Relaxed structures from a DFT study of Ni on Rh's site at the 1/2⟨110⟩ edge dislocation in Rh (Fm-3m)

They can include metastable forms and reference structures, such as a clean host or a free molecule. Learned potentials proposed many of the starting structures, and made any amorphous part.

The defect in the dipole's cell (NiRh743), relaxed in PBEsol with the first 504 atoms held:
744
Lattice="41.6992 0 0 0.0692 26.1953 2.3156 0 0 9.2623" pbc="T T T"
Rh 16.78 1.034 0.742
Rh 36.153 1.019 0.745
Rh 14 1.176 0.719
Rh 38.925 1.153 0.724
Rh 0.006 1.285 0.7
Rh 11.214 1.309 0.691
Rh 2.791 1.379 0.671
Rh 5.601 1.407 0.656
Rh 8.422 1.389 0.664
Rh 22.491 7.32 0.716
Rh 25.157 7.276 0.715
Rh 27.825 7.275 0.715
Rh 30.493 7.317 0.715
Rh 19.832 7.403 0.717
Rh 33.156 7.396 0.716
Rh 17.188 7.516 0.725
Rh 35.806 7.503 0.72
Rh 38.43 7.634 0.739
Rh 22.314 0.795 0.788
Rh 19.55 0.901 0.766
Rh 14.578 7.658 0.751
Rh 12.017 7.824 0.811
Rh 41.007 7.792 0.788
Rh 1.848 7.905 0.868
Rh 4.384 7.889 0.949
Rh 9.481 7.899 0.9
Rh 6.939 7.875 0.963
Rh 7.033 3.547 1.344
Rh 12.718 3.399 1.441
Rh 1.308 3.503 1.411
Rh 9.903 3.521 1.391
Rh 4.162 3.551 1.354
Rh 23.738 2.932 1.529
Rh 26.478 2.904 1.532
Rh 29.216 2.93 1.529
Rh 20.998 3.008 1.517
Rh 31.953 3.004 1.519
Rh 18.252 3.119 1.499
Rh 34.696 3.109 1.502
Rh 37.447 3.234 1.481
Rh 15.493 3.253 1.474
Rh 40.213 3.371 1.452
Rh 21.224 9.548 1.485
Rh 23.859 9.484 1.477
Rh 18.597 9.649 1.496
Rh 15.987 9.783 1.515
Rh 37.022 9.764 1.509
Rh 13.395 9.936 1.548
Rh 39.62 9.91 1.537
Rh 18.775 16.253 1.508
Rh 16.181 16.405 1.539
Rh 0.509 10.043 1.577
Rh 3.093 10.103 1.615
Rh 5.663 10.103 1.632
Rh 8.229 10.099 1.623
Rh 10.809 10.058 1.59
Rh 13.569 16.535 1.557
Rh 0.388 16.619 1.567
Rh 10.941 16.633 1.568
Rh 3.026 16.684 1.574
Rh 5.665 16.708 1.577
Rh 8.304 16.691 1.575
Rh 5.607 5.671 1.94
Rh 2.731 5.662 2.002
Rh 8.459 5.662 1.965
Rh 11.401 5.601 2.108
Rh 16.992 5.339 2.244
Rh 35.967 5.327 2.25
Rh 14.24 5.472 2.208
Rh 38.702 5.452 2.223
Rh 41.498 5.583 2.156
Rh 7.062 25.436 2.25
Rh 22.426 5.138 2.272
Rh 25.132 5.09 2.277
Rh 27.836 5.09 2.277
Rh 30.541 5.136 2.273
Rh 19.714 5.225 2.262
Rh 33.25 5.219 2.264
Rh 19.958 11.789 2.258
Rh 17.351 11.916 2.278
Rh 14.754 12.065 2.305
Rh 12.157 12.201 2.336
Rh 40.862 12.181 2.328
Rh 17.592 18.531 2.305
Rh 14.976 18.669 2.328
Rh 1.667 18.846 2.336
Rh 12.33 18.779 2.334
Rh 4.334 18.893 2.336
Rh 7.002 18.897 2.336
Rh 9.669 18.858 2.336
Rh 18.145 25.012 2.33
Rh 15.367 25.154 2.306
Rh 12.598 25.284 2.283
Rh 40.458 25.262 2.287
Rh 1.52 25.368 2.266
Rh 4.286 25.429 2.251
Rh 9.834 25.385 2.261
Rh 1.765 12.274 2.36
Rh 4.365 12.309 2.383
Rh 6.959 12.308 2.386
Rh 9.555 12.281 2.368
Rh 20.931 24.876 2.357
Rh 15.391 1.105 3.046
Rh 37.538 1.086 3.05
Rh 12.607 1.247 3.021
Rh 40.314 1.221 3.028
Rh 1.398 1.339 3
Rh 4.191 1.401 2.976
Rh 7.014 1.404 2.972
Rh 9.82 1.358 2.991
Rh 23.824 7.293 3.031
Rh 26.491 7.27 3.03
Rh 29.16 7.291 3.031
Rh 21.16 7.357 3.032
Rh 31.826 7.352 3.031
Rh 34.484 7.447 3.033
Rh 18.507 7.456 3.035
Rh 15.878 7.583 3.05
Rh 37.122 7.566 3.042
Rh 20.932 0.843 3.093
Rh 23.698 0.76 3.112
Rh 18.166 0.966 3.069
Rh 13.291 7.742 3.093
Rh 39.725 7.71 3.074
Rh 0.58 7.864 3.14
Rh 18.713 14.05 3.051
Rh 16.117 14.2 3.079
Rh 13.514 14.338 3.102
Rh 0.423 14.427 3.116
Rh 10.9 14.44 3.12
Rh 3.044 14.491 3.131
Rh 5.663 14.512 3.139
Rh 8.281 14.496 3.134
Rh 16.527 20.783 3.133
Rh 13.798 20.905 3.111
Rh 0.26 20.987 3.099
Rh 11.084 21.003 3.098
Rh 2.967 21.057 3.092
Rh 5.671 21.086 3.089
Rh 8.376 21.067 3.091
Rh 3.115 7.908 3.229
Rh 10.748 7.88 3.169
Rh 19.302 20.645 3.183
Rh 5.66 7.875 3.282
Rh 8.213 7.888 3.255
Rh 2.727 3.541 3.696
Rh 5.598 3.55 3.658
Rh 8.47 3.543 3.677
Rh 11.318 3.47 3.736
Rh 25.108 2.911 3.847
Rh 27.847 2.91 3.847
Rh 22.369 2.965 3.84
Rh 30.584 2.962 3.841
Rh 19.627 3.06 3.824
Rh 33.324 3.054 3.827
Rh 16.875 3.184 3.803
Rh 36.07 3.17 3.808
Rh 14.108 3.325 3.774
Rh 38.828 3.302 3.783
Rh 41.604 3.441 3.75
Rh 22.541 9.511 3.796
Rh 19.909 9.594 3.805
Rh 17.29 9.713 3.82
Rh 38.323 9.835 3.837
Rh 14.689 9.859 3.846
Rh 17.48 16.331 3.841
Rh 1.567 23.199 3.843
Rh 9.782 23.215 3.841
Rh 4.304 23.256 3.836
Rh 7.043 23.263 3.835
Rh 12.102 10.006 3.884
Rh 40.914 9.983 3.872
Rh 1.802 10.084 3.913
Rh 4.38 10.106 3.942
Rh 6.945 10.101 3.946
Rh 9.517 10.087 3.924
Rh 14.877 16.474 3.865
Rh 12.256 16.589 3.879
Rh 1.706 16.656 3.886
Rh 4.346 16.701 3.892
Rh 6.985 16.704 3.892
Rh 9.623 16.667 3.887
Rh 18.038 22.864 3.904
Rh 15.274 23.003 3.876
Rh 12.524 23.124 3.856
Rh 40.526 23.104 3.858
Rh 9.921 5.642 4.338
Rh 4.181 5.672 4.271
Rh 7.027 5.668 4.258
Rh 1.252 5.631 4.398
Rh 15.623 5.404 4.545
Rh 12.839 5.542 4.488
Rh 40.089 5.519 4.515
Rh 23.779 5.109 4.591
Rh 26.484 5.084 4.593
Rh 29.188 5.107 4.591
Rh 21.071 5.178 4.583
Rh 31.895 5.173 4.585
Rh 18.355 5.279 4.57
Rh 34.607 5.27 4.573
Rh 37.33 5.388 4.554
Rh 21.266 11.741 4.565
Rh 18.653 11.848 4.583
Rh 16.052 11.989 4.606
Rh 13.456 12.138 4.636
Rh 39.562 12.115 4.629
Rh 18.882 18.449 4.597
Rh 16.289 18.604 4.635
Rh 13.655 18.728 4.648
Rh 16.755 25.083 4.633
Rh 13.981 25.221 4.61
Rh 39.076 25.2 4.614
Rh 0.14 25.319 4.592
Rh 11.216 25.34 4.587
Rh 2.901 25.405 4.573
Rh 5.673 25.44 4.565
Rh 8.449 25.417 4.569
Rh 0.464 12.235 4.659
Rh 10.856 12.248 4.668
Rh 3.066 12.298 4.689
Rh 5.662 12.311 4.703
Rh 8.256 12.3 4.695
Rh 0.334 18.808 4.651
Rh 11.001 18.823 4.651
Rh 3 18.874 4.652
Rh 5.669 18.9 4.652
Rh 8.336 18.883 4.652
Rh 19.538 24.941 4.658
Rh 0.006 1.285 5.331
Rh 11.214 1.309 5.322
Rh 2.791 1.379 5.302
Rh 5.601 1.407 5.287
Rh 8.422 1.389 5.295
Rh 22.491 7.32 5.347
Rh 25.157 7.276 5.346
Rh 27.825 7.275 5.346
Rh 30.493 7.317 5.347
Rh 19.832 7.403 5.348
Rh 33.156 7.396 5.347
Rh 20.012 13.984 5.35
Rh 22.314 0.795 5.419
Rh 19.55 0.901 5.397
Rh 16.78 1.034 5.373
Rh 36.153 1.019 5.376
Rh 14 1.176 5.35
Rh 38.925 1.153 5.355
Rh 17.188 7.516 5.356
Rh 35.806 7.503 5.351
Rh 38.43 7.634 5.37
Rh 14.578 7.658 5.382
Rh 12.017 7.824 5.443
Rh 41.007 7.792 5.419
Rh 17.415 14.124 5.381
Rh 14.817 14.272 5.407
Rh 12.208 14.394 5.427
Rh 40.813 14.378 5.423
Rh 1.733 14.465 5.44
Rh 9.59 14.474 5.443
Rh 15.16 20.847 5.436
Rh 1.614 21.026 5.41
Rh 9.729 21.04 5.409
Rh 12.44 20.958 5.419
Rh 4.32 21.077 5.406
Rh 7.023 21.083 5.405
Rh 1.848 7.905 5.5
Rh 9.481 7.899 5.531
Rh 4.354 14.506 5.452
Rh 6.972 14.509 5.454
Rh 17.906 20.715 5.468
Rh 4.384 7.889 5.58
Rh 6.939 7.875 5.594
Rh 1.308 3.503 6.042
Rh 7.033 3.547 5.975
Rh 9.903 3.521 6.022
Rh 4.162 3.551 5.985
Rh 20.998 3.008 6.148
Rh 18.252 3.119 6.13
Rh 34.696 3.109 6.133
Rh 37.447 3.234 6.112
Rh 15.493 3.252 6.105
Rh 12.718 3.399 6.072
Rh 40.213 3.371 6.083
Rh 21.224 9.548 6.116
Rh 23.859 9.484 6.108
Rh 18.597 9.649 6.127
Rh 15.987 9.783 6.147
Rh 37.022 9.764 6.14
Rh 18.775 16.253 6.139
Rh 5.673 23.266 6.15
Rh 23.738 2.932 6.16
Rh 26.478 2.904 6.163
Rh 29.216 2.93 6.161
Rh 31.953 3.004 6.15
Rh 13.395 9.936 6.179
Rh 39.62 9.91 6.169
Rh 0.509 10.043 6.208
Rh 3.093 10.103 6.246
Rh 10.809 10.058 6.221
Rh 16.181 16.405 6.17
Rh 13.569 16.535 6.188
Rh 0.388 16.619 6.198
Rh 10.941 16.633 6.199
Rh 3.026 16.684 6.205
Rh 5.665 16.708 6.208
Rh 8.304 16.691 6.206
Rh 19.427 22.79 6.237
Rh 16.654 22.935 6.205
Rh 13.897 23.066 6.181
Rh 0.198 23.155 6.166
Rh 2.935 23.233 6.154
Rh 8.413 23.245 6.153
Rh 11.152 23.174 6.163
Rh 5.663 10.103 6.263
Rh 8.229 10.099 6.254
Rh 2.731 5.662 6.633
Rh 5.607 5.671 6.571
Rh 8.459 5.662 6.597
Rh 11.401 5.601 6.739
Rh 14.24 5.472 6.839
Rh 41.498 5.583 6.787
Rh 22.426 5.138 6.903
Rh 25.132 5.09 6.908
Rh 27.836 5.09 6.908
Rh 30.541 5.136 6.904
Rh 19.714 5.225 6.893
Rh 33.25 5.219 6.895
Rh 16.992 5.339 6.875
Rh 35.967 5.327 6.881
Rh 38.702 5.452 6.854
Rh 19.958 11.789 6.889
Rh 17.351 11.916 6.909
Rh 14.754 12.065 6.936
Rh 17.592 18.531 6.936
Rh 15.367 25.154 6.937
Rh 12.598 25.284 6.914
Rh 40.458 25.262 6.919
Rh 1.52 25.368 6.897
Rh 4.286 25.429 6.883
Rh 7.062 25.436 6.881
Rh 9.834 25.385 6.892
Rh 12.157 12.201 6.967
Rh 40.862 12.181 6.959
Rh 1.765 12.274 6.991
Rh 4.365 12.309 7.014
Rh 6.959 12.308 7.017
Rh 9.555 12.281 6.999
Rh 14.976 18.669 6.959
Rh 1.667 18.846 6.967
Rh 12.33 18.779 6.965
Rh 4.334 18.893 6.967
Rh 7.002 18.897 6.967
Rh 9.669 18.858 6.967
Rh 20.931 24.876 6.988
Rh 18.145 25.012 6.961
Rh 1.398 1.339 7.631
Rh 4.191 1.401 7.607
Rh 7.014 1.404 7.603
Rh 9.82 1.358 7.622
Rh 20.932 0.843 7.724
Rh 23.698 0.76 7.743
Rh 18.166 0.966 7.7
Rh 15.391 1.105 7.677
Rh 37.538 1.086 7.681
Rh 12.607 1.247 7.652
Rh 40.314 1.221 7.659
Rh 23.824 7.293 7.662
Rh 26.491 7.27 7.661
Rh 29.16 7.291 7.662
Rh 21.16 7.357 7.663
Rh 31.826 7.352 7.662
Rh 34.484 7.447 7.663
Rh 18.507 7.456 7.666
Rh 15.878 7.583 7.681
Rh 37.122 7.566 7.673
Rh 13.291 7.742 7.723
Rh 39.725 7.71 7.705
Rh 18.713 14.05 7.682
Rh 16.117 14.2 7.711
Rh 13.514 14.338 7.733
Rh 0.423 14.427 7.747
Rh 13.798 20.905 7.742
Rh 0.26 20.987 7.73
Rh 11.084 21.003 7.729
Rh 2.967 21.057 7.723
Rh 5.671 21.086 7.721
Rh 8.376 21.067 7.722
Rh 0.58 7.864 7.771
Rh 10.748 7.88 7.8
Rh 10.9 14.44 7.751
Rh 3.044 14.491 7.762
Rh 5.663 14.512 7.77
Rh 8.281 14.496 7.765
Rh 19.302 20.645 7.814
Rh 16.527 20.783 7.764
Rh 3.115 7.909 7.86
Rh 5.66 7.875 7.913
Rh 8.213 7.888 7.885
Rh 2.727 3.541 8.327
Rh 5.598 3.55 8.288
Rh 8.47 3.543 8.308
Rh 16.874 3.183 8.434
Rh 36.07 3.17 8.439
Rh 14.108 3.325 8.405
Rh 38.828 3.302 8.414
Rh 41.604 3.441 8.381
Rh 11.318 3.469 8.366
Rh 22.541 9.511 8.427
Rh 19.909 9.594 8.436
Rh 25.108 2.911 8.478
Rh 27.847 2.91 8.478
Rh 22.369 2.965 8.471
Rh 30.584 2.962 8.472
Rh 19.627 3.06 8.455
Rh 33.324 3.054 8.457
Rh 17.29 9.713 8.451
Rh 38.323 9.835 8.468
Rh 14.689 9.859 8.477
Rh 12.102 10.006 8.515
Rh 40.914 9.983 8.503
Rh 1.802 10.084 8.544
Rh 17.48 16.331 8.471
Rh 14.877 16.474 8.496
Rh 12.256 16.589 8.51
Rh 1.706 16.656 8.517
Rh 4.346 16.701 8.523
Rh 6.985 16.704 8.523
Rh 9.623 16.667 8.518
Rh 18.038 22.864 8.535
Rh 15.274 23.003 8.507
Rh 12.524 23.124 8.487
Rh 40.526 23.104 8.489
Rh 1.567 23.199 8.474
Rh 9.782 23.215 8.472
Rh 4.304 23.256 8.467
Rh 7.043 23.263 8.466
Rh 4.38 10.106 8.573
Rh 6.945 10.101 8.577
Rh 9.517 10.087 8.555
Rh 4.181 5.672 8.902
Rh 7.027 5.668 8.889
Rh 1.251 5.631 9.029
Rh 9.921 5.642 8.969
Rh 12.839 5.542 9.119
Rh 40.089 5.519 9.145
Rh 23.779 5.109 9.221
Rh 26.484 5.084 9.224
Rh 29.188 5.107 9.222
Rh 21.071 5.178 9.214
Rh 31.895 5.173 9.216
Rh 18.355 5.279 9.201
Rh 34.607 5.27 9.204
Rh 15.623 5.404 9.176
Rh 37.33 5.388 9.185
Rh 21.266 11.741 9.196
Rh 18.653 11.848 9.214
Rh 16.052 11.989 9.237
Rh 18.882 18.449 9.228
Rh 13.981 25.221 9.241
Rh 39.076 25.2 9.245
Rh 0.14 25.319 9.223
Rh 11.216 25.34 9.218
Rh 2.901 25.405 9.204
Rh 5.673 25.44 9.196
Rh 8.449 25.417 9.2
Rh 13.456 12.138 9.266
Rh 39.562 12.115 9.259
Rh 0.464 12.235 9.29
Rh 10.856 12.248 9.299
Rh 3.066 12.298 9.32
Rh 5.662 12.311 9.334
Rh 8.256 12.3 9.326
Rh 16.289 18.604 9.266
Rh 13.655 18.728 9.279
Rh 0.334 18.808 9.282
Rh 11.001 18.823 9.282
Rh 3 18.874 9.282
Rh 5.669 18.9 9.283
Rh 8.336 18.883 9.282
Rh 19.538 24.941 9.289
Rh 16.755 25.083 9.264
Rh 20.012 13.984 9.981
Rh 17.415 14.124 10.012
Rh 14.817 14.272 10.038
Rh 1.614 21.026 10.041
Rh 9.729 21.04 10.04
Rh 12.44 20.958 10.05
Rh 4.32 21.078 10.036
Rh 7.023 21.083 10.036
Rh 12.208 14.394 10.057
Rh 40.813 14.378 10.054
Rh 1.733 14.465 10.071
Rh 4.354 14.506 10.083
Rh 6.972 14.509 10.085
Rh 9.59 14.474 10.074
Rh 17.906 20.715 10.099
Rh 15.16 20.847 10.066
Rh 16.654 22.935 10.836
Rh 13.897 23.066 10.812
Rh 0.198 23.155 10.796
Rh 2.935 23.233 10.785
Rh 8.413 23.245 10.784
Rh 11.152 23.174 10.794
Rh 5.673 23.266 10.781
Rh 19.427 22.79 10.867
Rh 25.086 0.736 0.8
Rh 27.863 0.735 0.8
Rh 30.628 0.79 0.788
Rh 33.387 0.892 0.766
Rh 23.948 16.076 1.43
Rh 29.092 16.082 1.434
Rh 26.498 9.464 1.473
Rh 29.138 9.482 1.476
Rh 31.776 9.541 1.483
Rh 34.407 9.639 1.492
Rh 21.365 16.125 1.466
Rh 31.653 16.112 1.479
Rh 34.238 16.253 1.516
Rh 36.838 16.393 1.544
Rh 39.454 16.52 1.559
Rh 25.255 18.296 2.085
Rh 27.835 18.295 2.09
Rh 22.576 11.705 2.241
Rh 25.195 11.666 2.229
Rh 27.813 11.663 2.229
Rh 30.433 11.699 2.241
Ni 30.319 18.236 2.17
Rh 22.707 18.274 2.16
Rh 20.163 18.366 2.248
Rh 33.053 11.779 2.258
Rh 35.663 11.901 2.277
Rh 38.263 12.044 2.3
Rh 32.804 18.367 2.27
Rh 35.41 18.523 2.316
Rh 38.042 18.653 2.333
Rh 40.7 18.763 2.336
Rh 34.919 25 2.329
Rh 37.693 25.135 2.308
Rh 23.723 24.786 2.383
Rh 26.544 24.759 2.393
Rh 29.356 24.779 2.381
Rh 32.137 24.867 2.354
Rh 21.313 13.934 3.018
Rh 23.915 13.877 2.989
Rh 26.51 13.864 2.978
Rh 29.104 13.871 2.99
Rh 31.704 13.923 3.021
Rh 26.476 0.727 3.116
Rh 29.247 0.756 3.111
Rh 32.008 0.837 3.093
Rh 34.769 0.953 3.07
Rh 34.305 14.04 3.052
Rh 36.902 14.185 3.079
Rh 39.507 14.32 3.099
Rh 36.517 20.767 3.131
Rh 39.244 20.886 3.111
Rh 33.753 20.632 3.174
Rh 22.201 20.538 3.319
Rh 30.892 20.471 3.269
Rh 25.113 20.503 3.417
Rh 27.956 20.499 3.412
Rh 25.235 16.073 3.735
Rh 27.803 16.071 3.734
Rh 25.179 9.469 3.79
Rh 27.818 9.467 3.79
Rh 30.458 9.506 3.795
Rh 33.093 9.585 3.803
Rh 35.717 9.698 3.815
Rh 22.658 16.09 3.761
Rh 30.373 16.085 3.76
Rh 20.071 16.181 3.802
Rh 32.952 16.171 3.808
Rh 35.541 16.321 3.846
Rh 38.146 16.458 3.868
Rh 40.769 16.573 3.879
Rh 20.825 22.718 3.94
Rh 32.226 22.698 3.935
Rh 35.016 22.851 3.902
Rh 37.778 22.985 3.877
Rh 23.665 22.63 3.996
Rh 26.538 22.62 4.023
Rh 29.424 22.611 3.985
Rh 23.971 18.278 4.433
Rh 26.529 18.301 4.391
Rh 29.087 18.28 4.401
Rh 23.886 11.68 4.549
Rh 26.503 11.659 4.542
Rh 29.122 11.675 4.549
Rh 21.433 18.302 4.522
Rh 31.743 11.731 4.565
Rh 34.359 11.836 4.582
Rh 36.963 11.972 4.603
Rh 31.6 18.27 4.553
Rh 34.136 18.444 4.613
Rh 36.735 18.59 4.644
Rh 36.306 25.068 4.634
Rh 39.374 18.711 4.651
Rh 22.326 24.823 4.687
Rh 25.128 24.768 4.707
Rh 27.956 24.761 4.705
Rh 30.747 24.815 4.684
Rh 33.525 24.928 4.654
Rh 22.614 13.897 5.317
Rh 25.212 13.865 5.296
Rh 27.805 13.862 5.296
Rh 30.403 13.891 5.318
Rh 25.086 0.737 5.431
Rh 27.862 0.735 5.431
Rh 30.628 0.79 5.419
Rh 33.389 0.893 5.397
Rh 33.006 13.974 5.353
Rh 35.603 14.112 5.383
Rh 38.204 14.254 5.405
Rh 37.885 20.829 5.435
Rh 40.603 20.94 5.42
Rh 32.332 20.568 5.534
Rh 35.145 20.702 5.462
Rh 20.727 20.583 5.552
Rh 23.671 20.511 5.702
Rh 26.531 20.502 5.737
Rh 29.41 20.497 5.689
Rh 26.514 16.07 6.047
Rh 26.498 9.463 6.105
Rh 29.138 9.482 6.108
Rh 31.776 9.541 6.115
Rh 34.407 9.639 6.124
Rh 21.363 16.124 6.097
Rh 23.945 16.074 6.06
Rh 29.08 16.068 6.06
Rh 31.66 16.109 6.108
Rh 34.246 16.245 6.147
Rh 36.841 16.392 6.175
Rh 39.456 16.519 6.19
Rh 33.631 22.78 6.231
Rh 36.399 22.92 6.204
Rh 39.153 23.047 6.182
Rh 25.101 22.623 6.332
Rh 27.98 22.613 6.327
Rh 22.235 22.66 6.282
Rh 30.832 22.651 6.277
Rh 25.24 18.295 6.715
Rh 27.8 18.291 6.71
Rh 22.699 18.273 6.792
Rh 30.328 18.253 6.805
Rh 22.576 11.705 6.872
Rh 25.194 11.665 6.86
Rh 27.812 11.662 6.859
Rh 30.432 11.702 6.87
Rh 33.052 11.779 6.889
Rh 35.662 11.903 6.909
Rh 38.262 12.044 6.931
Rh 20.161 18.366 6.879
Rh 32.852 18.361 6.903
Rh 35.43 18.521 6.948
Rh 37.693 25.135 6.939
Rh 38.052 18.653 6.964
Rh 40.702 18.763 6.967
Rh 23.723 24.787 7.015
Rh 26.543 24.76 7.024
Rh 29.354 24.779 7.015
Rh 32.139 24.87 6.984
Rh 34.918 25 6.959
Rh 21.313 13.933 7.649
Rh 23.914 13.876 7.62
Rh 26.508 13.861 7.609
Rh 29.102 13.869 7.621
Rh 26.475 0.729 7.748
Rh 29.247 0.756 7.742
Rh 32.008 0.838 7.724
Rh 34.77 0.954 7.702
Rh 31.705 13.923 7.654
Rh 34.304 14.043 7.684
Rh 36.902 14.186 7.711
Rh 39.507 14.32 7.73
Rh 39.245 20.887 7.743
Rh 33.757 20.636 7.805
Rh 36.52 20.768 7.762
Rh 30.88 20.523 7.928
Rh 22.201 20.538 7.951
Rh 25.113 20.503 8.048
Rh 27.957 20.496 8.043
Rh 25.179 9.47 8.422
Rh 27.818 9.468 8.421
Rh 30.457 9.507 8.426
Rh 33.094 9.586 8.434
Rh 35.717 9.7 8.446
Rh 22.656 16.09 8.392
Rh 25.231 16.072 8.367
Rh 27.794 16.065 8.368
Rh 30.368 16.078 8.399
Rh 20.07 16.181 8.434
Rh 32.948 16.177 8.447
Rh 35.538 16.322 8.48
Rh 38.145 16.459 8.5
Rh 40.769 16.574 8.51
Rh 35.017 22.853 8.533
Rh 37.778 22.986 8.508
Rh 23.665 22.63 8.628
Rh 29.41 22.614 8.626
Rh 20.825 22.718 8.571
Rh 32.239 22.711 8.567
Rh 26.539 22.619 8.654
Rh 26.519 18.3 9.019
Rh 23.967 18.279 9.064
Rh 29.058 18.256 9.063
Rh 23.887 11.681 9.181
Rh 26.506 11.665 9.175
Rh 29.122 11.675 9.18
Rh 31.743 11.731 9.196
Rh 34.357 11.843 9.215
Rh 36.962 11.973 9.235
Rh 21.431 18.302 9.154
Rh 31.565 18.291 9.202
Rh 34.122 18.448 9.244
Rh 36.731 18.59 9.274
Rh 39.372 18.711 9.283
Rh 22.326 24.823 9.318
Rh 25.129 24.768 9.338
Rh 27.954 24.763 9.337
Rh 30.749 24.816 9.316
Rh 33.529 24.933 9.288
Rh 36.307 25.068 9.265
Rh 22.614 13.898 9.949
Rh 25.213 13.868 9.928
Rh 27.807 13.869 9.931
Rh 30.403 13.89 9.952
Rh 33.003 13.978 9.985
Rh 35.602 14.115 10.014
Rh 38.203 14.255 10.037
Rh 35.145 20.703 10.094
Rh 37.884 20.829 10.067
Rh 40.603 20.939 10.051
Rh 20.728 20.583 10.184
Rh 32.342 20.569 10.164
Rh 23.675 20.512 10.334
Rh 29.417 20.473 10.331
Rh 26.542 20.499 10.369
Rh 26.519 16.078 10.68
Rh 36.399 22.92 10.835
Rh 39.153 23.047 10.813
Rh 30.832 22.643 10.907
Rh 22.235 22.659 10.913
Rh 33.631 22.782 10.866
Rh 25.105 22.621 10.963
Rh 27.982 22.612 10.959
